Relaxed surfaces of SrZn4Ge (P-6m2)

Miller indices refer to the conventional cell with roughly a = 5.5 Å, c = 4.2 Å. A slab's termination, or an adsorbate's site, needn't be the most stable one. Unless it was free, the lattice is the bulk crystal's, which may come from another functional.

A (11-21) slab (10 Ge, 10 Sr and 40 Zn atoms), relaxed in r2SCAN with the first 14 atoms held:
60
Lattice="6.9968 0 0 -0.222 13.9919 0 0 0 27.0585" pbc="T T F"
Zn 4.796 2.245 12.363
Zn 4.685 9.24 12.363
Zn 0.111 2.186 13.529
Sr 2.406 4.518 13.529
Zn 5.905 4.479 13.489
Ge 4.702 6.85 13.529
Zn 0 9.182 13.529
Sr 2.295 11.514 13.529
Zn 5.794 11.475 13.489
Ge 4.591 13.846 13.529
Zn 2.422 1.02 13.569
Zn 2.311 8.016 13.569
Zn 0.095 6.872 14.695
Zn -0.016 13.868 14.695
Zn 6.472 13.984 8.217
Zn 1.989 13.773 8.531
Sr 4.429 2.27 8.643
Zn 2.239 7.001 8.642
Sr 4.605 9.304 8.736
Ge -0.021 11.525 8.797
Zn 0.854 2.173 8.911
Zn 1.122 9.237 8.914
Ge 6.73 4.511 8.956
Zn 4.475 5.86 8.955
Zn 4.332 12.991 9.009
Zn 2.221 4.637 9.785
Zn 2.282 11.598 9.99
Ge 2.35 2.269 11.144
Zn 4.606 4.493 11.104
Sr -0.016 6.892 11.144
Zn 3.496 6.88 11.149
Zn 4.602 11.546 11.12
Ge 2.373 9.247 11.239
Zn -0.083 10.353 11.227
Zn 3.279 13.897 11.243
Zn -0.033 3.403 11.292
Sr -0.115 13.832 11.269
Zn 1.309 2.116 15.764
Zn 4.816 5.512 15.815
Sr 4.596 9.101 15.828
Ge -0.066 11.395 15.846
Sr 4.868 2.152 15.883
Ge 0.248 4.548 15.884
Zn 1.196 9.053 15.911
Zn 4.625 12.642 15.883
Zn 2.272 13.858 15.903
Zn 2.404 6.697 15.976
Zn 2.362 11.501 16.859
Zn 2.629 4.376 17.301
Ge 2.503 1.866 18.087
Zn 0.269 3.118 18.146
Zn 3.913 6.46 18.062
Zn 3.615 13.676 18.074
Zn 6.644 10.102 18.199
Sr -0.042 13.579 18.299
Zn 5.016 4.179 18.433
Sr 0.247 6.76 18.376
Ge 2.132 9.578 18.424
Zn 4.376 11.374 18.618
Zn 4.502 8.746 18.872

A (10-11) slab (5 Ge, 5 Sr and 20 Zn atoms), relaxed in r2SCAN with the first 12 atoms held:
30
Lattice="5.6674 0 0 2.8337 6.3973 0 0 0 30.6514" pbc="T T F"
Zn 2.834 4.008 12.947
Zn 5.667 0.139 13.507
Ge 5.667 2.753 13.996
Sr 2.834 1.498 15.045
Zn 4.202 4.718 15.027
Zn 7.133 4.718 15.027
Zn 5.667 0.243 16.095
Zn 5.667 2.771 16.655
Ge 5.667 5.385 17.144
Zn 1.368 0.953 18.175
Zn 4.299 0.953 18.175
Sr 2.834 4.13 18.193
Ge 2.834 3.807 7.855
Sr 5.667 2.539 8.485
Zn 4.328 5.553 8.872
Zn 7.006 5.553 8.872
Zn 2.834 1.279 9.594
Zn 2.834 3.797 10.439
Ge 5.667 0.157 10.802
Zn 1.455 2.04 11.856
Zn 4.213 2.04 11.856
Sr 5.667 5.259 11.942
Zn 5.667 2.848 19.39
Zn 5.667 5.428 19.843
Ge 2.834 1.637 20.145
Zn 4.235 3.65 21.507
Zn 7.1 3.65 21.507
Sr 5.667 0.426 21.587
Zn 5.667 5.588 22.517
Zn 2.834 1.809 22.754

A (20-21) slab (12 Ge, 12 Sr and 48 Zn atoms), relaxed in r2SCAN with the first 26 atoms held:
72
Lattice="9.9731 0 0 -3.2206 10.8676 0 0 0 28.0366" pbc="T T F"
Sr 6.753 2.001 11.912
Sr 5.142 7.435 11.912
Ge 1.766 0.523 12.614
Ge 0.156 5.957 12.614
Zn 3.454 2.552 12.941
Zn 2.677 5.176 12.941
Zn 1.844 7.986 12.941
Zn 1.066 10.61 12.941
Zn 7.608 5.21 13.013
Zn 5.998 10.644 13.013
Zn 5.142 4.479 13.316
Zn 3.532 9.913 13.316
Sr 0.156 3.002 14.018
Sr -1.455 8.435 14.018
Ge 5.142 1.524 14.72
Ge 3.532 6.958 14.72
Zn 7.663 0.743 15.047
Zn 6.83 3.553 15.047
Zn 6.053 6.176 15.047
Zn 5.22 8.986 15.047
Zn 2.621 0.777 15.12
Zn 1.011 6.211 15.12
Zn 0.156 0.046 15.422
Zn -1.455 5.48 15.422
Sr 3.532 4.002 16.124
Sr 1.922 9.436 16.124
Sr 6.507 10.792 7.829
Ge 1.759 9.406 8.507
Ge 3.192 3.903 8.58
Zn 6.496 0.587 8.831
Zn 8.16 2.803 8.754
Zn 6.761 7.558 8.795
Zn 4.145 8.493 8.845
Zn 0.716 2.962 8.873
Zn 5.575 3.022 8.887
Zn 4.697 5.955 8.902
Zn -0.975 8.757 8.897
Sr 1.546 6.421 9.57
Sr 3.298 0.94 9.792
Ge 6.831 4.972 10.096
Ge 5.025 10.373 10.542
Zn -0.01 1.524 10.894
Zn -0.789 4.113 10.924
Zn -1.638 6.97 10.902
Zn -2.419 9.59 10.877
Zn 4.282 4.209 10.985
Zn 2.574 9.639 10.96
Zn 1.772 3.561 11.133
Zn 0.148 8.845 11.177
Ge 8.507 2.599 16.792
Ge 6.946 7.879 16.829
Zn 0.318 4.532 17.091
Zn -0.473 7.238 17.087
Zn -1.308 9.937 17.133
Zn 1.079 1.819 17.15
Zn 6.041 1.781 17.186
Zn 4.412 7.219 17.151
Zn 3.543 1.065 17.527
Sr 5.295 10.44 18.264
Sr 7.029 5.009 18.433
Zn 1.285 6.262 18.766
Ge 1.819 3.673 19.086
Zn 3.778 5.551 19.133
Zn 2.93 8.221 19.116
Ge 0.335 8.751 19.086
Zn 5.259 0.019 19.173
Zn 4.476 2.846 19.174
Zn -0.579 2.523 19.283
Zn -2.277 8.493 19.28
Zn 6.848 1.97 19.73
Zn 5.337 7.511 19.734
Sr 2.057 0.61 20.253

A (21-31) slab (7 Ge, 7 Sr and 28 Zn atoms), relaxed in r2SCAN with the first 16 atoms held:
42
Lattice="6.9968 0 0 2.5172 9.6502 0 0 0 26.9121" pbc="T T F"
Sr 7.108 1.796 11.644
Zn 4.829 6.66 11.634
Zn 3.609 1.768 11.692
Zn 4.923 9.184 12.208
Zn 2.612 8.042 12.451
Ge 7.219 6.921 12.771
Sr 2.517 4.658 13.335
Zn 7.235 9.522 13.325
Zn 6.016 4.629 13.383
Zn 4.813 2.395 13.898
Zn 2.501 1.253 14.141
Ge 0.111 0.132 14.461
Zn 7.124 2.733 15.015
Sr 4.923 7.519 15.025
Zn 8.422 7.491 15.073
Zn 7.219 5.256 15.588
Ge 2.59 7.607 8.028
Sr 4.814 5.357 8.165
Zn 7.387 3.161 8.404
Zn 8.131 5.568 8.444
Zn 6.973 0.576 8.59
Ge 2.44 1.406 9.171
Zn 4.956 2.085 9.235
Sr 7.054 8.573 9.858
Zn 2.38 3.763 10.084
Zn 3.725 8.56 10.096
Zn 2.518 6.313 10.459
Zn 7.133 5.151 10.817
Ge 4.796 4.037 11.094
Zn 4.928 4.137 15.834
Ge 2.521 3.022 16.14
Zn 1.476 0.722 16.61
Zn 2.58 5.592 16.631
Sr 5.011 0.651 16.853
Zn 7.278 7.067 17.426
Ge 4.851 5.869 17.986
Zn 2.655 7.558 18.229
Zn 3.952 3.498 18.32
Zn 5.177 8.469 18.251
Sr 7.298 3.68 18.511
Zn 0.662 0.226 18.958
Zn 2.78 1.426 19.097
